Relaxed point defects in HfCaPa2O8 (P-42m)

Each is one defect in a periodic cell, named by the atoms that it adds and removes. Nearby atoms may have rearranged, and its site needn't be the most stable one. Unless it was free, the lattice is the bulk crystal's, which may come from another functional.

One interstitial He atom (Ca2HeHf2O16Pa4), relaxed in r2SCAN with the lattice free:
25
Lattice="-0.0781 -5.3716 -5.3491 0.0057 -5.2995 5.2769 -5.3314 -0.0003 5.271" pbc="T T T"
O -1.571 -6.936 -1.678
O -1.117 -4.292 -1.307
He -2.683 -5.448 -0.099
Hf -5.336 -5.354 -0.006
Ca -2.669 -2.741 -0.038
O -1.113 -6.589 1.133
O -1.13 -1.236 1.145
O -4.152 -4.163 1.205
O -1.387 -9.339 1.385
O -3.955 -6.758 1.412
O -1.333 -4.003 1.43
Pa -2.661 -5.393 2.609
Pa -5.333 -2.73 2.598
Pa -2.618 -0.052 2.609
O -1.549 -6.897 3.647
O -3.945 -9.316 3.74
O -3.878 -3.993 3.797
O -4.262 -6.571 3.995
O -1.13 -4.274 4.028
O -4.268 -1.242 4.018
Hf -5.239 -5.322 5.306
Ca -2.621 -2.708 5.274
O -4.072 -4.133 6.501
O -3.88 -6.703 6.707
Pa -5.291 -2.699 7.904
